Relaxed surfaces of SnO2 (Pbcn)

Miller indices refer to the conventional cell with roughly a = 4.7 Å, b = 5.7 Å, c = 10.5 Å. A slab's termination, or an adsorbate's site, needn't be the most stable one. Unless it was free, the lattice is the bulk crystal's, which may come from another functional.

A (110) slab (32 O and 16 Sn atoms), relaxed in r2SCAN with the first 16 atoms held:
48
Lattice="7.4419 0 0 0 10.5759 0 0 0 21.497" pbc="T T F"
O 4.325 1.758 9.598
O 0.604 3.53 9.598
O 4.704 7.046 9.909
O 0.983 8.818 9.909
Sn 2.882 7.932 10.079
Sn 6.603 7.932 10.079
O 2.033 6.164 10.71
O 5.754 9.699 10.71
O 1.646 0.877 10.787
O 5.367 4.411 10.787
Sn 0.797 2.644 11.418
Sn 4.518 2.644 11.418
O 6.417 1.758 11.588
O 2.696 3.53 11.588
O 6.796 7.046 11.899
O 3.075 8.818 11.899
O 4.721 0.992 7.064
O 1 4.296 7.064
O 1.961 1.656 7.773
Sn 3.829 2.552 7.843
Sn 0.108 2.735 7.843
O 5.682 3.632 7.773
O 2.422 7.033 8.294
O 6.143 8.83 8.294
O 7.102 0.883 8.538
O 3.381 4.405 8.538
Sn 1.478 5.381 8.717
Sn 5.198 10.483 8.717
Sn 1.472 0.027 9.026
Sn 5.192 5.261 9.026
O 7.006 6.158 9.011
O 3.285 9.705 9.011
O 4.115 0.871 12.486
O 0.394 4.417 12.486
Sn 2.208 5.315 12.471
Sn 5.929 10.549 12.471
Sn 2.202 0.093 12.78
Sn 5.923 5.195 12.78
O 4.019 6.171 12.959
O 0.298 9.693 12.959
O 1.257 1.745 13.203
O 4.978 3.543 13.203
O 1.718 6.944 13.724
Sn 7.292 7.84 13.654
Sn 3.571 8.023 13.654
O 5.439 8.92 13.724
O 6.4 6.28 14.433
O 2.679 9.584 14.433

A (110) slab with OH added as an adsorbate (1 H, 33 O and 16 Sn atoms, net moment 1 μB), relaxed in r2SCAN with the first 26 atoms held:
50
Lattice="7.4419 0 0 0 10.5759 0 0 0 21.497" pbc="T T F"
O 4.721 0.992 5.814
O 1 4.296 5.814
O 1.961 1.656 6.523
O 5.682 3.632 6.523
Sn 3.829 2.552 6.593
Sn 0.108 2.735 6.593
O 2.422 7.033 7.044
O 6.143 8.83 7.044
O 7.102 0.883 7.288
O 3.381 4.405 7.288
Sn 1.478 5.381 7.467
Sn 5.198 10.483 7.467
Sn 1.472 0.027 7.776
Sn 5.192 5.261 7.776
O 7.006 6.158 7.761
O 3.285 9.705 7.761
O 4.325 1.758 8.348
O 0.604 3.53 8.348
O 4.704 7.046 8.659
O 0.983 8.818 8.659
Sn 2.882 7.932 8.829
Sn 6.603 7.932 8.829
O 1.646 0.877 9.537
O 5.367 4.411 9.537
O 2.033 6.164 9.46
O 5.754 9.699 9.46
Sn 4.501 2.611 10.207
Sn 0.823 2.623 10.274
O 2.734 3.575 10.443
O 6.381 1.788 10.479
O 6.821 7.087 10.647
O 3.035 8.861 10.604
O 0.352 4.401 11.219
Sn 2.126 5.371 11.233
Sn 5.878 10.478 11.25
O 4.083 0.875 11.256
Sn 5.96 5.373 11.388
Sn 2.131 0.047 11.527
O 0.251 9.683 11.634
O 4.005 6.112 11.656
O 1.308 1.752 12.008
O 5.116 3.544 12.029
Sn 3.533 8 12.368
O 5.364 8.865 12.429
O 1.728 6.925 12.466
Sn 7.279 7.902 12.723
O 6.361 6.202 13.125
O 2.663 9.573 13.16
H 1.032 9.165 14.415
O 0.21 8.657 14.476

A (110) slab with OH added as an adsorbate (1 H, 33 O and 16 Sn atoms), relaxed in r2SCAN with the first 26 atoms held:
50
Lattice="7.4419 0 0 0 10.5759 0 0 0 21.497" pbc="T T F"
O 4.721 0.992 5.814
O 1 4.296 5.814
O 1.961 1.656 6.523
O 5.682 3.632 6.523
Sn 3.829 2.552 6.593
Sn 0.108 2.735 6.593
O 2.422 7.033 7.044
O 6.143 8.83 7.044
O 7.102 0.883 7.288
O 3.381 4.405 7.288
Sn 1.478 5.381 7.467
Sn 5.198 10.483 7.467
Sn 1.472 0.027 7.776
Sn 5.192 5.261 7.776
O 7.006 6.158 7.761
O 3.285 9.705 7.761
O 4.325 1.758 8.348
O 0.604 3.53 8.348
O 4.704 7.046 8.659
O 0.983 8.818 8.659
Sn 2.882 7.932 8.829
Sn 6.603 7.932 8.829
O 1.646 0.877 9.537
O 5.367 4.411 9.537
O 2.033 6.164 9.46
O 5.754 9.699 9.46
Sn 4.484 2.624 10.153
Sn 0.843 2.663 10.23
O 2.715 3.6 10.155
O 6.403 1.86 10.537
O 6.838 7.073 10.632
O 3.051 8.9 10.603
O 4.109 0.912 11.248
Sn 2.242 5.316 11.238
Sn 5.901 10.534 11.229
O 0.362 4.414 11.254
Sn 5.939 5.345 11.411
Sn 2.195 0.09 11.504
O 4.081 6.254 11.52
O 0.3 9.784 11.707
O 1.566 1.907 11.994
O 4.708 3.584 12.113
Sn 3.582 8.052 12.373
O 1.781 6.93 12.481
Sn 7.343 7.873 12.468
O 5.453 8.927 12.475
H 2.872 3.005 12.563
O 3.395 3.864 12.715
O 6.394 6.257 13.135
O 2.677 9.613 13.158

A (110) slab (32 O and 16 Sn atoms), relaxed in r2SCAN with the first 26 atoms held:
48
Lattice="7.4419 0 0 0 10.5759 0 0 0 21.497" pbc="T T F"
O 4.721 0.992 5.814
O 1 4.296 5.814
O 1.961 1.656 6.523
O 5.682 3.632 6.523
Sn 3.829 2.552 6.593
Sn 0.108 2.735 6.593
O 2.422 7.033 7.044
O 6.143 8.83 7.044
O 7.102 0.883 7.288
O 3.381 4.405 7.288
Sn 1.478 5.381 7.467
Sn 5.198 10.483 7.467
Sn 1.472 0.027 7.776
Sn 5.192 5.261 7.776
O 7.006 6.158 7.761
O 3.285 9.705 7.761
O 4.325 1.758 8.348
O 0.604 3.53 8.348
O 4.704 7.046 8.659
O 0.983 8.818 8.659
Sn 2.882 7.932 8.829
Sn 6.603 7.932 8.829
O 1.646 0.877 9.537
O 5.367 4.411 9.537
O 2.033 6.164 9.46
O 5.754 9.699 9.46
Sn 0.805 2.632 10.262
Sn 4.526 2.655 10.261
O 6.408 1.73 10.353
O 2.687 3.557 10.353
O 6.754 6.977 10.599
O 3.036 8.887 10.599
Sn 2.183 5.328 11.221
Sn 5.904 10.535 11.221
O 4.103 0.878 11.277
O 0.382 4.408 11.278
Sn 2.182 0.083 11.513
Sn 5.903 5.202 11.512
O 3.999 6.186 11.691
O 0.278 9.676 11.689
O 1.263 1.728 12.008
O 4.983 3.558 12.007
O 1.692 6.962 12.435
Sn 7.261 7.823 12.355
Sn 3.541 8.038 12.355
O 5.414 8.901 12.437
O 6.386 6.279 13.166
O 2.666 9.583 13.167

A (110) slab (32 O and 16 Sn atoms), relaxed in HSE06+D4 with the first 26 atoms held:
48
Lattice="7.4419 0 0 0 10.5759 0 0 0 21.497" pbc="T T F"
O 4.721 0.992 5.814
O 1 4.296 5.814
O 1.961 1.656 6.523
O 5.682 3.632 6.523
Sn 3.829 2.552 6.593
Sn 0.108 2.735 6.593
O 2.422 7.033 7.044
O 6.143 8.83 7.044
O 7.102 0.883 7.288
O 3.381 4.405 7.288
Sn 1.478 5.381 7.467
Sn 5.198 10.483 7.467
Sn 1.472 0.027 7.776
Sn 5.192 5.261 7.776
O 7.006 6.158 7.761
O 3.285 9.705 7.761
O 4.325 1.758 8.348
O 0.604 3.53 8.348
O 4.704 7.046 8.659
O 0.983 8.818 8.659
Sn 2.882 7.932 8.829
Sn 6.603 7.932 8.829
O 1.646 0.877 9.537
O 5.367 4.411 9.537
O 2.033 6.164 9.46
O 5.754 9.699 9.46
Sn 0.813 2.632 10.253
Sn 4.534 2.656 10.253
O 6.418 1.733 10.353
O 2.697 3.555 10.353
O 6.757 6.967 10.572
O 3.036 8.896 10.572
Sn 2.191 5.325 11.201
Sn 5.912 10.539 11.201
O 4.114 0.876 11.251
O 0.393 4.412 11.251
Sn 2.192 0.09 11.495
Sn 5.913 5.198 11.495
O 3.998 6.182 11.678
O 0.277 9.682 11.678
O 1.279 1.727 11.985
O 5 3.561 11.985
Sn 7.27 7.825 12.304
Sn 3.549 8.038 12.304
O 1.696 6.973 12.38
O 5.417 8.891 12.38
O 6.405 6.289 13.121
O 2.684 9.574 13.121

A (110) slab with OH added as an adsorbate (1 H, 33 O and 16 Sn atoms, net moment 1 μB), relaxed in HSE06+D4 with the first 26 atoms held:
50
Lattice="7.4419 0 0 0 10.5759 0 0 0 21.497" pbc="T T F"
O 4.721 0.992 5.814
O 1 4.296 5.814
O 1.961 1.656 6.523
O 5.682 3.632 6.523
Sn 3.829 2.552 6.593
Sn 0.108 2.735 6.593
O 2.422 7.033 7.044
O 6.143 8.83 7.044
O 7.102 0.883 7.288
O 3.381 4.405 7.288
Sn 1.478 5.381 7.467
Sn 5.198 10.483 7.467
Sn 1.472 0.027 7.776
Sn 5.192 5.261 7.776
O 7.006 6.158 7.761
O 3.285 9.705 7.761
O 4.325 1.758 8.348
O 0.604 3.53 8.348
O 4.704 7.046 8.659
O 0.983 8.818 8.659
Sn 2.882 7.932 8.829
Sn 6.603 7.932 8.829
O 1.646 0.877 9.537
O 5.367 4.411 9.537
O 2.033 6.164 9.46
O 5.754 9.699 9.46
Sn 4.51 2.606 10.195
Sn 0.826 2.623 10.265
O 2.748 3.571 10.439
O 6.387 1.791 10.463
O 6.824 7.086 10.621
O 3.039 8.874 10.575
O 4.097 0.877 11.233
O 0.363 4.407 11.184
Sn 2.141 5.363 11.213
Sn 5.89 10.487 11.227
Sn 5.975 5.38 11.36
Sn 2.137 0.053 11.505
O 4.017 6.117 11.632
O 0.256 9.692 11.603
O 1.319 1.751 11.985
O 5.12 3.557 12.027
Sn 3.544 8.004 12.314
O 1.742 6.934 12.407
O 5.372 8.861 12.374
Sn 7.291 7.904 12.671
O 6.389 6.207 13.079
O 2.681 9.568 13.111
H 1.052 9.174 14.346
O 0.229 8.674 14.407
